Relaxed structures from a DFT study of an O vacancy near the interface of SiO2 on 4H-SiC(11-20)

They can include metastable forms and reference structures, such as a clean host or a free molecule. Learned potentials proposed many of the starting structures, and made any amorphous part.

A periodic cell (C160H8O113Si212), relaxed in HSE06:
493
Lattice="10.6618 10.0772 0 -10.6618 10.0772 0 0.455 0.5969 26.1351" pbc="T T T"
C -2.568 12.192 0.544
C 8.107 12.192 0.539
C -4.25 9.517 0.643
C 6.417 9.522 0.619
Si -7.859 10.23 0.63
Si 2.799 10.228 0.627
C -7.82 12.155 0.575
C 2.817 12.151 0.584
Si 4.569 5.196 0.744
C -6.114 7.072 0.666
C 4.55 7.081 0.673
C -0.615 7.225 0.729
Si -4.321 7.615 0.671
Si 6.342 7.623 0.678
Si -2.55 10.288 0.738
Si 8.119 10.287 0.729
Si 4.565 15.26 0.729
Si 1.034 2.635 0.768
C 0.937 4.531 0.786
C -4.331 4.591 0.833
Si -0.737 5.353 0.797
C -9.582 9.513 0.759
C 1.078 9.516 0.756
Si 1.011 12.706 0.754
Si -4.338 12.807 0.791
Si 6.331 12.799 0.78
C 0.929 14.604 0.781
C -4.331 14.676 0.843
Si -0.744 15.429 0.802
C -0.612 17.297 0.754
Si 1.173 7.671 0.892
Si 1.175 17.746 0.902
Si -1.637 2.728 2.144
Si -1.646 12.805 2.149
Si 0.128 0.171 2.231
C -3.391 7.104 2.227
C 7.271 7.109 2.233
Si -1.615 7.77 2.234
C -6.989 9.614 2.204
C 3.671 9.617 2.201
C -1.648 9.656 2.243
C 9.016 9.658 2.24
Si -5.214 10.221 2.183
Si 0.125 10.247 2.231
Si 5.447 10.225 2.167
Si -6.963 12.743 2.19
Si 3.691 12.741 2.186
C 3.68 14.625 2.247
Si -1.615 17.848 2.245
C 0.126 2.055 2.262
C -1.634 4.62 2.277
C 3.683 4.55 2.256
Si -3.413 5.221 2.319
Si 1.911 5.161 2.297
Si -6.944 7.709 2.256
Si 3.716 7.714 2.257
C -5.202 12.11 2.274
C 0.115 12.13 2.257
C 5.457 12.112 2.263
C -1.637 14.696 2.283
Si 1.907 15.233 2.293
Si -3.413 15.303 2.327
C 1.98 7.032 2.376
C 1.983 17.104 2.381
C -4.305 9.613 3.739
C 6.355 9.616 3.729
C -7.869 12.134 3.742
C 2.79 12.135 3.742
C -2.53 12.163 3.731
C 8.133 12.165 3.724
Si 1.013 2.679 3.798
C -4.315 4.57 3.82
C 1.016 4.561 3.825
Si -0.751 5.213 3.813
Si 4.576 5.199 3.792
C -6.049 7.096 3.779
C -0.747 7.114 3.784
C 4.611 7.099 3.781
Si -4.282 7.729 3.771
Si 1.035 7.719 3.828
Si 6.378 7.732 3.773
C -9.635 9.607 3.77
C 1.026 9.609 3.77
Si -7.863 10.242 3.754
Si 2.798 10.244 3.753
Si -2.535 10.27 3.771
Si 8.126 10.272 3.765
Si -4.312 12.758 3.794
Si 1.009 12.754 3.794
Si 6.349 12.757 3.786
C -4.314 14.648 3.826
C 1.014 14.635 3.823
Si -0.752 15.289 3.817
Si 4.575 15.274 3.786
C -0.746 17.19 3.791
Si 1.036 17.794 3.83
Si 0.132 0.167 5.311
C 0.127 2.057 5.327
Si -1.646 2.692 5.294
C -1.644 4.579 5.335
C 3.686 4.572 5.324
Si -3.42 5.206 5.34
Si 1.913 5.202 5.343
C -3.407 7.102 5.313
C 7.253 7.104 5.315
Si -6.962 7.721 5.311
Si -1.638 7.733 5.319
Si 3.698 7.723 5.312
C -6.974 9.611 5.296
C -1.649 9.624 5.308
C 3.687 9.613 5.295
C 9.012 9.624 5.303
Si -5.198 10.242 5.294
Si 0.132 10.244 5.314
Si 5.462 10.243 5.287
C -5.199 12.135 5.324
C 0.126 12.134 5.33
C 5.461 12.136 5.317
Si -6.978 12.759 5.295
Si -1.646 12.769 5.301
Si 3.681 12.758 5.294
C 3.685 14.648 5.321
C -1.644 14.656 5.34
Si -3.42 15.285 5.345
Si 1.912 15.277 5.343
Si -1.638 17.81 5.322
C 1.922 7.098 5.351
C 1.923 17.173 5.352
C -6.076 7.098 6.842
C 4.585 7.1 6.844
Si -4.302 7.726 6.845
Si 6.359 7.727 6.846
C -4.31 9.614 6.837
C 6.35 9.616 6.832
Si -7.864 10.243 6.838
Si -2.535 10.249 6.848
Si 2.796 10.244 6.839
Si 8.126 10.249 6.842
C -7.867 12.138 6.835
C -2.536 12.143 6.847
C 2.792 12.138 6.835
C 8.124 12.143 6.837
Si 1.017 2.685 6.864
C -4.31 4.574 6.868
C 1.022 4.574 6.874
Si -0.752 5.209 6.863
Si 4.579 5.205 6.858
C -0.747 7.106 6.854
Si 1.029 7.727 6.872
C -9.642 9.614 6.851
C 1.019 9.616 6.856
Si -4.313 12.763 6.862
Si 1.015 12.762 6.869
Si 6.346 12.762 6.856
C 1.021 14.65 6.876
C -4.309 14.652 6.873
Si -0.752 15.285 6.868
Si 4.577 15.281 6.856
C -0.747 17.182 6.856
Si 1.029 17.802 6.872
C 0.125 2.065 8.405
Si -1.65 2.69 8.384
C -1.642 4.578 8.392
C 3.69 4.574 8.392
Si -3.417 5.208 8.396
Si 1.915 5.207 8.405
C -3.41 7.102 8.379
C 1.919 7.104 8.401
C 7.251 7.103 8.381
Si -6.967 7.723 8.375
Si -1.637 7.73 8.389
Si 3.694 7.724 8.377
C -6.977 9.612 8.376
C -1.649 9.619 8.387
C 3.682 9.613 8.378
C 9.013 9.618 8.379
Si -5.201 10.245 8.38
Si 0.127 10.249 8.398
Si 5.458 10.245 8.376
C -5.202 12.14 8.399
C 0.125 12.142 8.416
C 5.455 12.139 8.393
Si -6.98 12.762 8.376
Si -1.65 12.766 8.397
Si 3.677 12.761 8.377
C 3.688 14.649 8.391
C -1.642 14.654 8.399
Si -3.416 15.285 8.401
Si 1.914 15.282 8.408
C 1.92 17.178 8.4
Si -1.637 17.806 8.388
Si 0.128 20.325 8.39
Si 1.013 2.689 9.949
C -4.304 4.575 9.931
C 1.029 4.577 9.942
Si -0.746 5.21 9.92
Si 4.585 5.204 9.926
C -6.07 7.096 9.896
C -0.739 7.105 9.92
C 4.591 7.098 9.899
Si -4.296 7.727 9.911
Si 1.032 7.731 9.934
Si 6.365 7.727 9.913
C -9.649 9.621 9.929
C -4.316 9.617 9.918
C 1.01 9.624 9.941
C 6.344 9.617 9.915
Si -7.871 10.242 9.915
Si -2.539 10.248 9.925
Si 2.788 10.243 9.919
Si 8.12 10.247 9.914
C -7.874 12.135 9.903
C -2.541 12.143 9.942
C 2.783 12.134 9.907
C 8.116 12.142 9.92
Si -4.317 12.764 9.944
Si 6.34 12.763 9.935
C -4.302 14.653 9.937
C 1.027 14.652 9.948
Si -0.747 15.284 9.929
Si 4.582 15.279 9.926
C -0.739 17.18 9.918
Si 1.032 17.805 9.931
Si 1.01 12.765 9.965
C -1.629 4.58 11.45
C -3.38 7.105 11.435
C 7.281 7.104 11.438
Si -6.958 7.712 11.422
Si 3.704 7.714 11.427
C 9.006 9.622 11.447
Si -6.992 12.757 11.434
Si 3.661 12.756 11.438
C 0.109 2.08 11.508
Si -1.661 2.692 11.456
C 3.696 4.563 11.458
Si -3.406 5.208 11.458
Si 1.93 5.211 11.475
C 1.929 7.107 11.46
Si -1.611 7.737 11.458
C -6.983 9.603 11.45
C -1.656 9.625 11.462
C 3.675 9.604 11.455
Si -5.219 10.253 11.454
Si 0.118 10.261 11.489
Si 5.439 10.251 11.451
C -5.214 12.145 11.487
C 5.438 12.143 11.477
C 0.109 12.159 11.538
Si -1.66 12.768 11.49
C 3.693 14.638 11.46
C -1.629 14.655 11.463
Si -3.405 15.284 11.467
Si 1.926 15.284 11.481
C 1.929 17.179 11.458
Si -1.611 17.812 11.453
Si 0.118 20.335 11.468
C -6.011 7.036 12.887
C 4.655 7.035 12.892
Si -4.278 7.742 12.941
Si 6.387 7.74 12.947
C -7.931 12.112 12.907
C 2.727 12.112 12.921
C -4.285 4.569 13.009
C 1.08 4.622 13.042
Si -0.711 5.232 12.961
Si 4.599 5.158 12.999
C -0.706 7.114 12.999
Si 1.074 7.748 13.012
C -4.356 9.633 12.985
C 0.995 9.627 13.028
C 6.304 9.63 12.98
Si -7.899 10.233 12.981
Si -2.575 10.231 12.998
Si 2.764 10.233 12.991
Si 8.083 10.229 12.976
C -2.567 12.129 13.039
C 8.082 12.125 12.985
Si -4.327 12.765 13.048
Si 6.328 12.763 13.028
C -4.282 14.648 13.019
Si 4.598 15.236 12.999
Si -0.715 15.306 12.976
C -0.708 17.19 12.994
Si 1.071 17.821 13.005
C 0.997 19.698 13.001
Si 1.014 2.724 13.057
Si 1.008 12.8 13.104
C 1.078 14.698 13.056
Si -1.687 2.732 14.431
Si -6.809 7.685 14.378
Si 3.865 7.683 14.388
Si -7.098 12.674 14.429
Si 3.572 12.673 14.434
C -1.626 4.611 14.465
Si -3.375 5.302 14.48
C -3.401 7.161 14.482
C 2.083 7.205 14.521
C 7.265 7.166 14.494
Si -1.641 7.7 14.521
C -6.951 9.527 14.475
C 3.717 9.524 14.48
C -1.673 9.557 14.478
C 8.987 9.564 14.455
Si 0.037 10.218 14.548
Si 10.696 10.22 14.502
Si -1.686 12.812 14.52
C -1.626 14.694 14.493
Si -3.376 15.384 14.495
C 2.074 17.287 14.524
Si -1.638 17.788 14.512
C 0.058 2.04 14.587
C 3.721 4.499 14.577
Si 1.992 5.327 14.586
Si -5.222 10.224 14.57
Si 5.447 10.222 14.569
C -5.312 12.123 14.568
C 5.359 12.119 14.556
C 3.727 14.576 14.584
Si 1.994 15.407 14.595
C 0.057 12.119 14.683
H -2.178 9.923 15.379
H 8.493 9.938 15.358
H -7.796 12.168 15.626
H 2.881 12.167 15.636
O -5.913 7.262 15.71
O 4.765 7.274 15.725
O -4.226 5.009 15.841
O 0.958 5.06 15.81
O -0.968 6.918 15.843
O -7.604 9.483 15.783
O -4.47 9.461 15.818
O 3.052 9.482 15.782
O 6.203 9.471 15.822
O -4.239 15.092 15.85
O 0.963 15.135 15.819
O -0.943 17.027 15.83
Si -0.648 5.312 15.899
Si -4.381 7.815 15.941
O 0.558 9.433 15.885
O -5.2 12.776 15.863
O 5.482 12.768 15.85
Si -0.639 15.418 15.909
O 0.563 19.546 15.851
O 0.328 2.436 15.976
Si 6.301 7.827 15.964
Si 1.797 8.392 15.954
O 8.45 12.421 15.951
Si -5.682 14.367 15.977
Si 4.998 14.354 15.976
Si 1.786 18.491 15.951
O -2.21 12.457 16.057
O 0.312 12.505 16.092
Si -0.984 2.811 16.93
Si -0.995 12.938 17.081
O -1.061 4.428 17.203
O -1.058 14.589 17.24
O 1.721 7.571 17.331
O 1.68 17.703 17.346
O 4.345 4.629 17.409
O -3.756 7.461 17.392
O 6.953 7.497 17.416
O 4.385 14.66 17.422
O -0.996 2.08 18.333
Si 1.765 7.752 18.931
Si -3.51 8.075 18.875
Si 7.184 8.11 18.911
O -2.044 8.756 18.922
Si 1.759 17.887 18.945
O 8.627 8.856 18.979
Si 4.591 14.346 18.982
Si -6.109 14.372 18.966
O -4.774 9.054 19.141
O 3.326 8.038 19.232
O -7.335 8.093 19.207
O 5.88 9.037 19.152
O -6.652 12.9 19.247
O 0.647 8.846 19.31
O 3.99 12.91 19.318
O -4.551 14.451 19.337
Si -1.243 12.418 19.397
O 6.155 14.349 19.354
O 0.641 18.985 19.356
O 3.787 10.438 19.631
O -6.869 10.465 19.689
O -0.852 10.9 19.658
O 1.423 6.446 19.83
Si -0.809 9.318 19.815
O 1.463 16.566 19.838
Si -1.329 2.111 19.909
O 3.751 5.311 19.901
Si -6.214 9.035 19.868
Si 4.436 9.011 19.867
O -2.777 12.66 19.853
O 3.823 15.439 19.861
Si -0.812 19.279 20.004
O -3.521 7.003 20.067
O 7.21 7.068 20.136
O 7.789 12.514 20.192
O 1.741 1.995 20.256
Si 3.339 11.809 20.268
Si -7.326 11.862 20.252
O 1.747 12 20.261
O 9.715 10.737 20.445
O -0.386 13.349 20.423
Si -3.705 13.779 20.54
O -0.466 3.201 20.721
Si 6.9 13.764 20.665
Si 2.479 5.692 20.805
Si 2.539 15.782 20.77
Si 0.997 13.075 21.202
Si 1.01 2.974 21.314
O -2.898 4.863 21.335
O 1.822 14.457 21.325
O -2.891 14.941 21.298
O 1.756 4.399 21.419
O -6.023 8.629 21.416
O 4.619 8.632 21.424
O -0.956 8.956 21.376
O -0.92 18.496 21.403
Si -3.419 6.369 21.546
Si -3.469 16.417 21.577
O -4.679 13.175 21.654
O 3.746 11.854 21.826
O -6.925 11.993 21.806
O 5.825 13.331 21.767
O 3.037 6.603 22.026
O 3.109 16.645 22.02
O 5.676 6.345 22.163
O -4.883 6.419 22.244
Si -6.189 7.363 22.404
Si 4.429 7.354 22.394
O -2.351 7.093 22.507
Si -5.61 12.339 22.652
Si 5.025 12.293 22.687
O 0.909 12.46 22.709
O -2.541 17.08 22.72
O 1.014 2.301 22.795
Si -1.645 8.518 22.758
Si -1.665 18.431 22.826
O 5.931 11.018 23.011
O -4.83 11.01 23.073
O -2.768 9.567 23.218
O 8.003 9.577 23.152
O -6.257 7.894 23.922
O 4.415 7.876 23.92
O -0.512 8.382 23.916
Si 7.216 10.741 23.948
Si -3.524 10.761 23.985
O -2.615 12.106 23.968
O 8.104 12.1 23.96
O -6.048 13.13 23.981
O -0.529 18.352 23.983
O -0.606 3.773 24.072
O 4.548 12.988 24.051
Si 0.834 13.229 24.133
O -0.649 13.862 24.075
Si 0.87 3.128 24.173
O 2.223 14.082 24.318
O 2.239 4.008 24.351
O -3.055 4.561 24.454
O -3.083 14.64 24.47
Si -2.001 3.306 24.772
Si -2.035 13.382 24.778
Si 3.667 3.686 25.115
Si 3.629 13.741 25.124
Si -6.705 8.344 25.392
Si 3.964 8.343 25.388
Si -0.359 8.997 25.398
O 6.492 10.472 25.402
Si -0.36 19.051 25.422
Si -2.892 5.782 25.534
O -3.216 7.4 25.475
O 7.442 7.41 25.487
O -6.797 9.979 25.495
O 0.967 9.964 25.549
O 3.874 9.98 25.494
O 9.148 10.105 25.546
O -4.206 10.505 25.452
O 4.305 15.165 25.548
Si -2.9 15.869 25.537
O 0.774 2.447 25.642
O 4.305 5.117 25.563
O -1.519 10.118 25.552
O 0.763 12.536 25.606
O 0.965 20.026 25.554
O -1.284 5.639 25.704
O 2.474 7.746 25.711
H 6.02 12.962 25.746
O -1.293 15.725 25.708
O 2.47 17.816 25.719
H -4.661 12.981 25.761
H 1.907 15.605 26.047
H 1.919 5.53 26.054
